Relaxed structures from a DFT study of these cases:
- a single Mo adatom on β-Si3N4(10-10) with 4.5 NH2 and 4.5 NH per nm²
- a 2-atom Mo cluster on β-Si3N4(10-10) with 4.5 NH2 and 4.5 NH per nm²
- a 3-atom Mo cluster on β-Si3N4(10-10) with 4.5 NH2 and 4.5 NH per nm²
- a 4-atom Mo cluster on β-Si3N4(10-10) with 4.5 NH2 and 4.5 NH per nm²
- a 5-atom Mo cluster on β-Si3N4(10-10) with 4.5 NH2 and 4.5 NH per nm²
- a 6-atom Mo cluster on β-Si3N4(10-10) with 4.5 NH2 and 4.5 NH per nm²

They can include metastable forms and reference structures, such as a clean host or a free molecule. Learned potentials proposed many of the starting structures, and made any amorphous part.

A slab (H30Mo2N54Si36), relaxed in rev-vdW-DF2 with the first 48 atoms held:
122
Lattice="11.5584 0 0 -1.5723 11.451 0 0 0 27.6" pbc="T T F"
H 10.956 0.417 2
H 8.768 2.326 2
H 6.58 4.234 2
H 4.391 6.142 2
H 2.203 8.051 2
H 0.014 9.96 2
H 4.838 0.961 3.159
H 2.649 2.87 3.159
H 0.461 4.778 3.159
H 9.831 6.686 3.159
H 7.642 8.595 3.159
H 5.454 10.504 3.159
Si 10.872 0.317 3.477
Si 8.683 2.225 3.477
Si 6.495 4.134 3.477
Si 4.306 6.042 3.477
Si 2.118 7.951 3.477
Si -0.071 9.859 3.477
N 5.232 0.477 3.956
N 9.247 0.663 3.975
N 3.044 2.386 3.956
N 7.058 2.571 3.975
N 0.855 4.294 3.956
N 4.87 4.48 3.975
N 10.225 6.203 3.956
N 2.681 6.388 3.975
N 8.037 8.111 3.956
N 0.493 8.297 3.975
N 5.848 10.02 3.956
N 9.863 10.205 3.975
N 0.355 1.511 4.179
N 9.725 3.42 4.179
N 7.536 5.328 4.179
N 5.348 7.237 4.179
N 3.159 9.145 4.179
N 0.971 11.054 4.179
Si 1.998 1.186 4.629
Si -0.19 3.095 4.629
Si 9.18 5.004 4.629
Si 6.991 6.912 4.629
Si 4.803 8.82 4.629
Si 2.614 10.729 4.629
Si 6.138 1.516 4.997
Si 3.95 3.425 4.997
Si 1.761 5.333 4.997
Si -0.427 7.242 4.997
Si 8.943 9.15 4.997
Si 6.754 11.059 4.997
N 5.067 2.508 5.94
N 2.879 4.412 5.938
N 7.248 0.596 5.958
N 0.687 6.316 5.958
N 10.063 8.233 5.968
N 7.872 10.142 5.966
N 2.143 1.323 6.382
N -0.086 3.202 6.369
N 9.269 5.093 6.367
N 7.084 6.989 6.368
N 4.911 8.897 6.368
N 2.735 10.821 6.37
Si 3.232 0.356 7.33
Si 1.031 2.269 7.328
Si 10.393 4.18 7.329
Si 8.208 6.082 7.339
Si 6.031 7.982 7.34
Si 3.851 9.888 7.332
Si 7.388 0.742 7.69
Si 5.219 2.657 7.657
Si 3.016 4.571 7.655
Si 0.82 6.466 7.689
Si 10.194 8.376 7.711
Si 8.006 10.282 7.708
N 4.643 4.22 8.109
N 2.467 6.129 8.139
N 9.009 0.41 8.184
N 6.836 2.328 8.15
N 0.279 8.027 8.198
N 9.643 9.952 8.215
N -0.198 5.217 8.328
N 9.154 7.144 8.313
N 6.94 9.073 8.317
N 4.733 10.999 8.332
N 0.118 1.243 8.372
N 4.197 1.41 8.358
N 9.509 3.171 8.429
N 1.934 3.378 8.357
N 2.968 8.875 8.432
N 0.759 10.77 8.377
N 7.322 5.08 8.459
N 5.15 6.974 8.464
H 4.833 0.778 8.879
Si 10.066 1.587 8.914
Si 7.879 3.491 8.927
H 1.216 3.916 8.878
Si 5.671 5.376 8.925
Si 3.495 7.296 8.918
Si 1.324 9.223 8.92
Si -0.847 11.162 8.918
H 4.994 10.627 9.247
H -0.572 5.386 9.263
H 8.999 7.103 9.32
H 6.999 8.851 9.31
Mo 2.937 2.274 10.152
N 10.036 1.325 10.617
N 7.8 3.155 10.62
N 5.426 5.01 10.574
N 3.157 7.108 10.602
N 1.11 9.184 10.632
N -0.876 11.117 10.673
H 4.672 4.365 10.877
H 3.112 6.142 10.937
H 9.119 1.526 11.027
H 6.862 3.253 11.014
H 1.481 8.322 11.045
H -0.517 10.212 11.013
H 9.727 11.294 11.016
H 10.761 1.841 11.139
H 1.527 9.993 11.116
H 8.454 3.676 11.209
H 5.806 5.548 11.349
H 3.713 7.657 11.26
Mo 2.053 1.347 11.638

A slab (H30Mo2N54Si36), relaxed in PBEsol with the first 48 atoms held:
122
Lattice="11.5584 0 0 -1.5723 11.451 0 0 0 27.6" pbc="T T F"
H 10.956 0.417 2
H 8.768 2.326 2
H 6.58 4.234 2
H 4.391 6.142 2
H 2.203 8.051 2
H 0.014 9.96 2
H 4.838 0.961 3.159
H 2.649 2.87 3.159
H 0.461 4.778 3.159
H 9.831 6.686 3.159
H 7.642 8.595 3.159
H 5.454 10.504 3.159
Si 10.872 0.317 3.477
Si 8.683 2.225 3.477
Si 6.495 4.134 3.477
Si 4.306 6.042 3.477
Si 2.118 7.951 3.477
Si -0.071 9.859 3.477
N 5.232 0.477 3.956
N 9.247 0.663 3.975
N 3.044 2.386 3.956
N 7.058 2.571 3.975
N 0.855 4.294 3.956
N 4.87 4.48 3.975
N 10.225 6.203 3.956
N 2.681 6.388 3.975
N 8.037 8.111 3.956
N 0.493 8.297 3.975
N 5.848 10.02 3.956
N 9.863 10.205 3.975
N 0.355 1.511 4.179
N 9.725 3.42 4.179
N 7.536 5.328 4.179
N 5.348 7.237 4.179
N 3.159 9.145 4.179
N 0.971 11.054 4.179
Si 1.998 1.186 4.629
Si -0.19 3.095 4.629
Si 9.18 5.004 4.629
Si 6.991 6.912 4.629
Si 4.803 8.82 4.629
Si 2.614 10.729 4.629
Si 6.138 1.516 4.997
Si 3.95 3.425 4.997
Si 1.761 5.333 4.997
Si -0.427 7.242 4.997
Si 8.943 9.15 4.997
Si 6.754 11.059 4.997
N 7.249 0.589 5.942
N 7.863 10.131 5.949
N 5.062 2.502 5.957
N 2.884 4.423 5.971
N 0.697 6.332 5.969
N 10.061 8.236 5.956
N 2.722 10.856 6.348
N 2.09 1.281 6.357
N -0.096 3.173 6.362
N 9.301 5.085 6.362
N 7.143 7.021 6.358
N 4.962 8.965 6.361
Si 3.207 0.361 7.31
Si 1.022 2.257 7.325
Si 10.404 4.157 7.333
Si 8.233 6.068 7.319
Si 6.058 8.001 7.299
Si 3.837 9.915 7.276
Si 7.386 0.72 7.668
Si 5.189 2.625 7.689
Si 3.003 4.543 7.715
Si 0.81 6.453 7.713
Si 10.172 8.368 7.69
Si 7.987 10.276 7.68
N 9.018 0.401 8.096
N 6.827 2.279 8.14
N 4.637 4.181 8.217
N 0.231 8.022 8.207
N 9.612 9.943 8.161
N 4.172 1.378 8.318
N 1.953 3.322 8.306
N -0.26 5.25 8.319
N 2.445 6.114 8.25
N 5.13 6.913 8.259
N 9.09 7.176 8.336
N 2.897 8.859 8.257
N 4.75 10.947 8.35
N 0.137 1.246 8.425
N 9.518 3.145 8.443
N 7.337 5.028 8.381
N 6.937 9.054 8.393
N 0.738 10.782 8.37
Si 3.544 7.349 8.82
H 5.639 0.023 8.928
Si 10.047 1.546 8.9
Si 7.861 3.453 8.893
Si 5.702 5.394 8.863
H 7.576 8.433 8.929
Si 1.31 9.214 8.862
Si -0.882 11.111 8.897
H 9.449 6.738 9.186
H 3.86 1.485 9.283
H 1.884 3.193 9.314
H -0.091 4.936 9.273
Mo 5.24 9.567 10.223
N 3.808 7.636 10.516
N 9.859 1.161 10.552
N 7.517 3.262 10.572
N 5.535 5.427 10.586
N 1.381 9.026 10.576
N -0.912 10.814 10.597
H 8.992 0.639 10.832
H 7.381 2.287 10.887
H 5.857 4.529 10.978
H 6.115 6.16 11.015
H 4.252 6.825 10.977
H 2.944 7.923 11.001
H 0.463 9.184 11.01
H 2.066 9.662 11.016
H 9.728 11.073 10.987
H -0.19 11.308 11.127
H 10.167 1.78 11.301
H 8.104 3.749 11.252
Mo 5.532 10.554 11.868

A slab (H30Mo2N54Si36), relaxed in rev-vdW-DF2 with the first 48 atoms held:
122
Lattice="11.5584 0 0 -1.5723 11.451 0 0 0 27.6" pbc="T T F"
H 10.956 0.417 2
H 8.768 2.326 2
H 6.58 4.234 2
H 4.391 6.142 2
H 2.203 8.051 2
H 0.014 9.96 2
H 4.838 0.961 3.159
H 2.649 2.87 3.159
H 0.461 4.778 3.159
H 9.831 6.686 3.159
H 7.642 8.595 3.159
H 5.454 10.504 3.159
Si 10.872 0.317 3.477
Si 8.683 2.225 3.477
Si 6.495 4.134 3.477
Si 4.306 6.042 3.477
Si 2.118 7.951 3.477
Si -0.071 9.859 3.477
N 5.232 0.477 3.956
N 9.247 0.663 3.975
N 3.044 2.386 3.956
N 7.058 2.571 3.975
N 0.855 4.294 3.956
N 4.87 4.48 3.975
N 10.225 6.203 3.956
N 2.681 6.388 3.975
N 8.037 8.111 3.956
N 0.493 8.297 3.975
N 5.848 10.02 3.956
N 9.863 10.205 3.975
N 0.355 1.511 4.179
N 9.725 3.42 4.179
N 7.536 5.328 4.179
N 5.348 7.237 4.179
N 3.159 9.145 4.179
N 0.971 11.054 4.179
Si 1.998 1.186 4.629
Si -0.19 3.095 4.629
Si 9.18 5.004 4.629
Si 6.991 6.912 4.629
Si 4.803 8.82 4.629
Si 2.614 10.729 4.629
Si 6.138 1.516 4.997
Si 3.95 3.425 4.997
Si 1.761 5.333 4.997
Si -0.427 7.242 4.997
Si 8.943 9.15 4.997
Si 6.754 11.059 4.997
N 7.248 0.586 5.946
N 5.062 2.5 5.959
N 2.883 4.421 5.974
N 0.695 6.328 5.973
N 10.058 8.232 5.961
N 7.862 10.13 5.953
N 2.089 1.28 6.362
N -0.098 3.173 6.365
N 9.293 5.083 6.364
N 7.133 7.014 6.362
N 4.956 8.96 6.367
N 2.72 10.852 6.355
Si 3.206 0.361 7.32
Si 1.021 2.259 7.332
Si 10.401 4.158 7.337
Si 8.228 6.067 7.327
Si 6.054 7.998 7.309
Si 3.837 9.915 7.29
Si 7.388 0.725 7.675
Si 5.191 2.63 7.693
Si 3.005 4.545 7.721
Si 0.813 6.455 7.719
Si 10.174 8.37 7.698
Si 7.992 10.281 7.685
N 9.02 0.406 8.109
N 6.83 2.287 8.145
N 4.642 4.188 8.217
N 0.237 8.027 8.209
N 9.617 9.948 8.172
N 4.169 1.387 8.325
N 1.959 3.32 8.313
N -0.251 5.246 8.319
N 2.45 6.119 8.256
N 5.136 6.925 8.3
N 9.096 7.174 8.334
N 2.906 8.867 8.295
N 0.138 1.252 8.44
N 7.34 5.038 8.409
N 6.929 9.068 8.39
N 0.743 10.789 8.396
N 4.745 10.959 8.364
N 9.519 3.153 8.456
H 5.63 0.036 8.93
Si 10.048 1.555 8.914
Si 7.862 3.458 8.911
Si 5.7 5.396 8.885
Si 3.542 7.348 8.852
Si 1.309 9.216 8.881
Si -0.882 11.117 8.918
H 7.509 8.484 9.01
H 9.371 6.794 9.241
H 3.828 1.524 9.277
H 1.825 3.25 9.321
H -0.173 5.003 9.306
Mo 5.234 9.6 10.312
N 9.863 1.189 10.572
N 7.523 3.255 10.59
N 5.513 5.398 10.611
N 3.787 7.623 10.557
N 1.343 9.002 10.598
N -0.923 10.814 10.62
H 9.011 0.669 10.872
H 7.387 2.287 10.911
H 5.779 4.488 11.003
H 4.229 6.822 11.027
H 2.927 7.899 11.046
H 0.415 9.102 11.018
H 9.722 11.049 11.022
H 6.099 6.103 11.074
H 1.985 9.647 11.08
H -0.201 11.29 11.165
H 10.193 1.806 11.312
H 8.091 3.755 11.275
Mo 5.541 10.568 11.976

A slab (H30Mo3N54Si36, net moment 2 μB), relaxed in r2SCAN+rVV10 with the first 48 atoms held:
123
Lattice="11.5584 0 0 -1.5723 11.451 0 0 0 27.6" pbc="T T F"
H 10.956 0.417 2
H 8.768 2.326 2
H 6.58 4.234 2
H 4.391 6.142 2
H 2.203 8.051 2
H 0.014 9.96 2
H 4.838 0.961 3.159
H 2.649 2.87 3.159
H 0.461 4.778 3.159
H 9.831 6.686 3.159
H 7.642 8.595 3.159
H 5.454 10.504 3.159
Si 10.872 0.317 3.477
Si 8.683 2.225 3.477
Si 6.495 4.134 3.477
Si 4.306 6.042 3.477
Si 2.118 7.951 3.477
Si -0.071 9.859 3.477
N 5.232 0.477 3.956
N 9.247 0.663 3.975
N 3.044 2.386 3.956
N 7.058 2.571 3.975
N 0.855 4.294 3.956
N 4.87 4.48 3.975
N 10.225 6.203 3.956
N 2.681 6.388 3.975
N 8.037 8.111 3.956
N 0.493 8.297 3.975
N 5.848 10.02 3.956
N 9.863 10.205 3.975
N 0.355 1.511 4.179
N 9.725 3.42 4.179
N 7.536 5.328 4.179
N 5.348 7.237 4.179
N 3.159 9.145 4.179
N 0.971 11.054 4.179
Si 1.998 1.186 4.629
Si -0.19 3.095 4.629
Si 9.18 5.004 4.629
Si 6.991 6.912 4.629
Si 4.803 8.82 4.629
Si 2.614 10.729 4.629
Si 6.138 1.516 4.997
Si 3.95 3.425 4.997
Si 1.761 5.333 4.997
Si -0.427 7.242 4.997
Si 8.943 9.15 4.997
Si 6.754 11.059 4.997
N 7.254 0.602 5.937
N 2.874 4.417 5.946
N 0.685 6.326 5.946
N 7.866 10.134 5.946
N 5.062 2.504 5.952
N 10.06 8.233 5.951
N 2.709 10.808 6.348
N 2.114 1.27 6.358
N -0.07 3.18 6.357
N 9.302 5.087 6.357
N 7.12 7.017 6.364
N 4.934 8.916 6.357
Si 3.234 0.355 7.311
Si 1.042 2.255 7.311
Si 10.411 4.154 7.314
Si 8.223 6.062 7.302
Si 6.035 7.994 7.31
Si 3.849 9.906 7.288
Si 7.371 0.737 7.667
Si 5.194 2.615 7.685
Si 2.989 4.529 7.672
Si 0.805 6.441 7.67
Si 10.182 8.357 7.676
Si 7.983 10.281 7.674
N 9.012 0.398 8.104
N 2.439 6.11 8.145
N 6.831 2.309 8.173
N 4.617 4.189 8.162
N 0.249 8.014 8.181
N 9.616 9.925 8.156
N 4.777 10.956 8.24
N 4.143 1.411 8.309
N 1.942 3.329 8.305
N 7.312 5.039 8.349
N -0.251 5.246 8.294
N 9.112 7.156 8.309
N 2.921 8.839 8.295
N 0.151 1.226 8.383
N 9.526 3.123 8.38
N 5.14 6.939 8.36
N 6.988 9.016 8.381
N 0.754 10.776 8.381
H 7.694 8.349 8.743
Si 5.689 5.36 8.829
Si 3.512 7.301 8.809
Si 1.324 9.214 8.82
Si 10.064 1.545 8.852
Si 7.903 3.493 8.896
Si -0.884 11.103 8.859
H 4.384 1.038 9.225
H 2.272 2.9 9.159
H -0.004 4.87 9.199
H 9.416 6.737 9.179
H 4.672 10.864 9.27
N 9.86 1.297 10.526
N 5.516 5.21 10.541
N 7.959 3.496 10.603
N 3.418 7.177 10.56
N 1.391 9.135 10.583
Mo 6.042 9.259 10.619
N -0.935 10.835 10.565
H 9.313 0.487 10.845
H 5.101 4.37 10.916
H 4.18 6.562 10.87
H 2.561 6.747 10.896
H 1.101 8.23 10.945
H 0.674 9.781 10.931
H 9.721 10.563 10.939
H 8.541 2.739 10.958
H 1.018 0.12 11.148
H 7.097 3.535 11.122
H 6.242 5.567 11.148
H 10.536 1.592 11.211
Mo 3.684 9.388 11.302
Mo 5.301 10.88 11.795

A slab (H30Mo3N54Si36, net moment 2 μB), relaxed in r2SCAN+rVV10 with the first 48 atoms held:
123
Lattice="11.5584 0 0 -1.5723 11.451 0 0 0 27.6" pbc="T T F"
H 10.956 0.417 2
H 8.768 2.326 2
H 6.58 4.234 2
H 4.391 6.142 2
H 2.203 8.051 2
H 0.014 9.96 2
H 4.838 0.961 3.159
H 2.649 2.87 3.159
H 0.461 4.778 3.159
H 9.831 6.686 3.159
H 7.642 8.595 3.159
H 5.454 10.504 3.159
Si 10.872 0.317 3.477
Si 8.683 2.225 3.477
Si 6.495 4.134 3.477
Si 4.306 6.042 3.477
Si 2.118 7.951 3.477
Si -0.071 9.859 3.477
N 5.232 0.477 3.956
N 9.247 0.663 3.975
N 3.044 2.386 3.956
N 7.058 2.571 3.975
N 0.855 4.294 3.956
N 4.87 4.48 3.975
N 10.225 6.203 3.956
N 2.681 6.388 3.975
N 8.037 8.111 3.956
N 0.493 8.297 3.975
N 5.848 10.02 3.956
N 9.863 10.205 3.975
N 0.355 1.511 4.179
N 9.725 3.42 4.179
N 7.536 5.328 4.179
N 5.348 7.237 4.179
N 3.159 9.145 4.179
N 0.971 11.054 4.179
Si 1.998 1.186 4.629
Si -0.19 3.095 4.629
Si 9.18 5.004 4.629
Si 6.991 6.912 4.629
Si 4.803 8.82 4.629
Si 2.614 10.729 4.629
Si 6.138 1.516 4.997
Si 3.95 3.425 4.997
Si 1.761 5.333 4.997
Si -0.427 7.242 4.997
Si 8.943 9.15 4.997
Si 6.754 11.059 4.997
N 7.25 0.599 5.95
N 5.059 2.499 5.941
N 2.877 4.417 5.932
N 0.703 6.331 5.948
N 10.052 8.227 5.947
N 7.867 10.139 5.952
N 2.121 1.279 6.357
N -0.049 3.219 6.361
N 9.286 5.097 6.356
N 7.1 6.995 6.354
N 4.905 8.897 6.362
N 2.727 10.808 6.36
Si 3.235 0.353 7.309
Si 1.042 2.262 7.305
Si 10.402 4.163 7.303
Si 8.219 6.08 7.314
Si 6.04 7.984 7.308
Si 3.854 9.902 7.315
Si 3.026 4.547 7.642
Si 7.382 0.74 7.679
Si 5.196 2.631 7.662
Si 0.822 6.479 7.679
Si 10.173 8.373 7.672
Si 7.99 10.281 7.683
N 4.644 4.21 8.103
N 2.478 6.121 8.126
N 0.263 8.054 8.115
N 9.01 0.403 8.162
N 6.818 2.316 8.155
N 9.627 9.943 8.167
N 0.143 1.228 8.343
N 4.126 1.445 8.293
N 9.5 3.133 8.341
N 1.962 3.344 8.307
N -0.223 5.24 8.312
N 9.161 7.136 8.287
N 6.946 9.062 8.286
N 4.75 10.986 8.293
N 7.327 5.062 8.397
N 5.152 6.947 8.381
N 2.957 8.878 8.415
N 0.771 10.78 8.386
Si 5.69 5.362 8.845
Si 1.312 9.204 8.849
Si 10.084 1.578 8.873
Si 7.893 3.479 8.875
Si 3.524 7.306 8.852
Si -0.866 11.124 8.861
H 2.437 2.826 9.049
H 10.734 5.627 9.051
H 4.368 1.089 9.208
H 4.952 10.664 9.229
H 9.074 7.058 9.294
H 7.037 8.819 9.263
Mo 1.016 4.68 10.175
N 5.46 5.077 10.52
N 10.064 1.32 10.567
N 7.891 3.223 10.568
N 3.446 7.259 10.608
N 1.14 8.979 10.587
N -0.894 10.913 10.572
H 4.704 4.494 10.858
H 0.229 9.384 10.858
H 9.738 11.118 10.945
H 9.141 1.472 10.959
H 10.698 1.966 11.048
H 7.019 3.392 11.046
H 4.056 6.522 10.96
H 3.784 8.137 10.996
H 1.311 0.097 11.052
H 8.659 3.665 11.071
H 1.827 9.517 11.113
H 6.066 5.416 11.251
Mo 1.234 6.771 11.38
Mo -0.168 5.259 11.992

A slab (H30Mo3N54Si36, net moment 2 μB), relaxed in r2SCAN+rVV10 with the first 48 atoms held:
123
Lattice="11.5584 0 0 -1.5723 11.451 0 0 0 27.6" pbc="T T F"
H 10.956 0.417 2
H 8.768 2.326 2
H 6.58 4.234 2
H 4.391 6.142 2
H 2.203 8.051 2
H 0.014 9.96 2
H 4.838 0.961 3.159
H 2.649 2.87 3.159
H 0.461 4.778 3.159
H 9.831 6.686 3.159
H 7.642 8.595 3.159
H 5.454 10.504 3.159
Si 10.872 0.317 3.477
Si 8.683 2.225 3.477
Si 6.495 4.134 3.477
Si 4.306 6.042 3.477
Si 2.118 7.951 3.477
Si -0.071 9.859 3.477
N 5.232 0.477 3.956
N 9.247 0.663 3.975
N 3.044 2.386 3.956
N 7.058 2.571 3.975
N 0.855 4.294 3.956
N 4.87 4.48 3.975
N 10.225 6.203 3.956
N 2.681 6.388 3.975
N 8.037 8.111 3.956
N 0.493 8.297 3.975
N 5.848 10.02 3.956
N 9.863 10.205 3.975
N 0.355 1.511 4.179
N 9.725 3.42 4.179
N 7.536 5.328 4.179
N 5.348 7.237 4.179
N 3.159 9.145 4.179
N 0.971 11.054 4.179
Si 1.998 1.186 4.629
Si -0.19 3.095 4.629
Si 9.18 5.004 4.629
Si 6.991 6.912 4.629
Si 4.803 8.82 4.629
Si 2.614 10.729 4.629
Si 6.138 1.516 4.997
Si 3.95 3.425 4.997
Si 1.761 5.333 4.997
Si -0.427 7.242 4.997
Si 8.943 9.15 4.997
Si 6.754 11.059 4.997
N 7.253 0.6 5.947
N 0.685 6.315 5.945
N 10.062 8.241 5.942
N 7.878 10.147 5.947
N 5.068 2.517 5.958
N 2.884 4.419 5.957
N 9.287 5.078 6.346
N 7.091 6.994 6.347
N 2.108 1.272 6.362
N -0.074 3.188 6.359
N 4.91 8.916 6.353
N 2.725 10.821 6.361
Si 3.236 0.364 7.317
Si 1.05 2.275 7.314
Si 10.419 4.184 7.308
Si 8.227 6.08 7.284
Si 6.038 8.002 7.296
Si 3.848 9.907 7.313
Si 7.374 0.722 7.673
Si 5.195 2.648 7.692
Si 3.014 4.554 7.69
Si 0.813 6.452 7.67
Si 10.185 8.34 7.666
Si 7.979 10.257 7.674
N 2.45 6.133 8.149
N 0.268 8.036 8.12
N 9.014 0.387 8.153
N 6.835 2.297 8.159
N 4.656 4.231 8.212
N 9.144 7.137 8.245
N 9.615 9.909 8.21
N 4.154 1.43 8.296
N 1.976 3.334 8.284
N -0.228 5.249 8.281
N 6.931 9.066 8.289
N 4.76 10.97 8.307
N 0.137 1.239 8.387
N 9.519 3.156 8.386
N 7.336 5.051 8.352
N 5.129 6.98 8.356
N 2.951 8.886 8.393
N 0.762 10.781 8.399
Si 10.052 1.581 8.841
Si 7.877 3.492 8.844
Si 3.505 7.306 8.844
Si 5.733 5.444 8.852
Si 1.312 9.191 8.855
Si -0.866 11.127 8.856
H 4.383 1.075 9.213
H 7.162 8.697 9.24
H 5.099 10.529 9.153
H 2.047 3.102 9.264
H -0.42 5.249 9.274
H 9.105 6.995 9.264
N 1.151 8.907 10.535
N 9.915 1.378 10.553
N 7.628 3.413 10.552
N 5.823 5.566 10.609
N 3.458 7.052 10.56
N -1.075 10.925 10.597
Mo 9.062 8.995 10.817
H 9.245 0.717 10.921
H 2.51 7.113 10.916
H 0.27 8.549 10.912
H -0.012 0.265 10.995
H 7.637 2.498 10.976
H 6.188 4.693 10.995
H 4.885 5.765 10.973
H 8.169 4.064 11.119
H 4.007 7.732 11.08
H -0.22 10.742 11.107
H 10.006 2.177 11.161
H 1.709 9.375 11.233
Mo 7.163 7.307 11.429
Mo 9.256 7.198 12.015

A slab (H30Mo3N54Si36, net moment 2 μB), relaxed in r2SCAN+rVV10 with the first 48 atoms held:
123
Lattice="11.5584 0 0 -1.5723 11.451 0 0 0 27.6" pbc="T T F"
H 10.956 0.417 2
H 8.768 2.326 2
H 6.58 4.234 2
H 4.391 6.142 2
H 2.203 8.051 2
H 0.014 9.96 2
H 4.838 0.961 3.159
H 2.649 2.87 3.159
H 0.461 4.778 3.159
H 9.831 6.686 3.159
H 7.642 8.595 3.159
H 5.454 10.504 3.159
Si 10.872 0.317 3.477
Si 8.683 2.225 3.477
Si 6.495 4.134 3.477
Si 4.306 6.042 3.477
Si 2.118 7.951 3.477
Si -0.071 9.859 3.477
N 5.232 0.477 3.956
N 9.247 0.663 3.975
N 3.044 2.386 3.956
N 7.058 2.571 3.975
N 0.855 4.294 3.956
N 4.87 4.48 3.975
N 10.225 6.203 3.956
N 2.681 6.388 3.975
N 8.037 8.111 3.956
N 0.493 8.297 3.975
N 5.848 10.02 3.956
N 9.863 10.205 3.975
N 0.355 1.511 4.179
N 9.725 3.42 4.179
N 7.536 5.328 4.179
N 5.348 7.237 4.179
N 3.159 9.145 4.179
N 0.971 11.054 4.179
Si 1.998 1.186 4.629
Si -0.19 3.095 4.629
Si 9.18 5.004 4.629
Si 6.991 6.912 4.629
Si 4.803 8.82 4.629
Si 2.614 10.729 4.629
Si 6.138 1.516 4.997
Si 3.95 3.425 4.997
Si 1.761 5.333 4.997
Si -0.427 7.242 4.997
Si 8.943 9.15 4.997
Si 6.754 11.059 4.997
N 5.063 2.501 5.945
N 2.871 4.407 5.936
N 0.681 6.316 5.938
N 10.057 8.229 5.949
N 7.265 0.605 5.964
N 7.874 10.153 5.963
N 2.134 1.277 6.348
N 9.279 5.109 6.346
N -0.061 3.214 6.35
N 7.09 7.004 6.359
N 4.902 8.898 6.362
N 2.731 10.808 6.359
Si 3.241 0.344 7.308
Si 1.05 2.265 7.26
Si 10.408 4.199 7.29
Si 8.216 6.09 7.311
Si 6.029 7.99 7.324
Si 3.849 9.893 7.323
Si 7.389 0.735 7.703
Si 5.195 2.642 7.667
Si 3.003 4.562 7.655
Si 0.815 6.451 7.659
Si 10.186 8.353 7.676
Si 8.001 10.281 7.702
N 4.633 4.221 8.111
N 2.467 6.141 8.07
N 0.269 8.02 8.15
N 9.032 0.413 8.249
N 6.814 2.309 8.171
N 9.642 9.927 8.16
N 0.154 1.23 8.305
N 4.122 1.449 8.29
N 9.478 3.163 8.3
N 2.003 3.282 8.325
N -0.188 5.209 8.277
N 9.154 7.137 8.286
N 6.947 9.069 8.29
N 4.756 10.979 8.292
N 7.316 5.074 8.39
N 5.136 6.97 8.423
N 2.947 8.879 8.419
N 0.765 10.783 8.38
H 2.702 2.638 8.735
Si 10.113 1.652 8.846
Si 7.873 3.496 8.847
Si -0.877 11.123 8.847
Si 5.678 5.376 8.872
Si 3.489 7.292 8.855
Si 1.297 9.211 8.871
H 4.248 1.187 9.261
H -0.376 5.24 9.294
H 9.22 6.914 9.271
H 6.991 8.855 9.276
H 4.835 10.738 9.27
Mo 0.878 3.322 10.3
N 10.432 1.978 10.538
N 5.486 5.108 10.54
N -1.143 11.073 10.543
N 7.868 3.245 10.553
N 3.223 7.023 10.585
N 1.138 9.038 10.569
H 4.704 4.563 10.919
H 10.756 1.158 11.044
H 9.621 2.377 11.005
H 6.948 3.106 10.951
H 4.056 6.658 11.04
H 2.9 7.876 11.04
H 0.536 8.321 10.961
H -1.186 10.159 10.97
H 1.023 0.243 11.095
H 8.332 3.97 11.091
H 1.229 9.831 11.186
Mo 1.573 5.435 11.264
H 6.114 5.442 11.253
Mo 2.204 3.494 12.002
